Relaxed structures from a DFT study of these cases:
- atomic O on the Si-terminated IrSi(011) surface; axes b < a < c, 1.3 O atoms/nm²
- subsurface interstitial O under the Si-terminated IrSi(011) surface; axes b < a < c, 1.3 O atoms/nm²
- inward diffusion of O at the Si-terminated IrSi(011) surface; axes b < a < c, 1.3 O atoms/nm²
- outward diffusion of O at the Si-terminated IrSi(011) surface; axes b < a < c, 1.3 O atoms/nm²
- the transition state for diffusion of O into the Si-terminated IrSi(011) surface; axes b < a < c, 1.3 O atoms/nm²

They can include metastable forms, forms that only their symmetry keeps from distorting, and reference structures, such as a clean host or a free molecule. Many lattices were held, and may come from another functional. Learned potentials proposed many of the starting structures, and made any amorphous part.

A slab (32 Ir, 1 O and 32 Si atoms), relaxed in rev-vdW-DF2 with the first 20 atoms held:
65
Lattice="9.0045 0 0 -2.1388 8.7468 0 0 0 24.1" pbc="T T F"
Si 1.628 0.965 5.5
Si 7.384 2.563 5.5
Si 5.061 5.339 5.5
Si 1.812 6.936 5.5
Ir 3.87 0.513 6.288
Ir 8.356 0.492 6.288
Ir 2.784 4.865 6.288
Ir 7.303 4.887 6.288
Ir 0.675 2.987 6.55
Ir 5.194 3.008 6.55
Ir -0.377 7.381 6.55
Ir 4.108 7.36 6.55
Si 6.166 0.937 7.338
Si 2.918 2.535 7.338
Si 0.594 5.311 7.338
Si 6.351 6.908 7.338
Si 2.835 0.018 8.418
Si 8.591 1.615 8.418
Si 6.268 4.391 8.418
Si 3.02 5.989 8.418
Ir 3.974 3.923 9.126
Ir -0.507 3.92 9.187
Ir -1.565 8.292 9.24
Ir 2.944 8.31 9.223
Ir 6.387 2.071 9.443
Ir 1.908 2.027 9.474
Ir 0.84 6.402 9.461
Ir 5.353 6.408 9.47
Si 1.745 4.306 10.316
Si 7.431 0.032 10.355
Si 4.176 1.61 10.36
Si 7.559 5.903 10.36
Si 4.079 5.132 11.137
Si 2.039 7.778 11.343
Si 1.023 0.59 11.367
Si 7.762 3.257 11.355
Ir -0.245 7.296 12.144
Ir 4.311 7.255 12.184
Ir 0.959 2.847 12.295
O 4.283 3.959 12.318
Ir 5.769 2.579 12.439
Ir 2.015 5.561 12.392
Ir 3.402 0.972 12.539
Ir 7.94 0.884 12.566
Ir 6.898 5.21 12.564
Si 6.626 7.51 13.308
Si 5.605 0.395 13.373
Si 3.067 3.295 13.351
Si -0.006 4.822 13.426
Si 3.461 6.481 14.374
Si 0.248 8.145 14.382
Si 0.045 2.169 14.494
Si 5.917 3.802 14.567
Ir 6.784 1.634 15.211
Ir 2.336 1.726 15.205
Ir 1.223 6.025 15.234
Ir 5.773 6.114 15.183
Ir 3.634 4.248 15.401
Ir 2.484 8.529 15.402
Ir -1.969 8.625 15.372
Ir -0.893 4.195 15.531
Si 4.585 2.13 15.953
Si -0.969 6.572 15.982
Si 4.742 8.094 15.981
Si 1.363 3.724 16.066
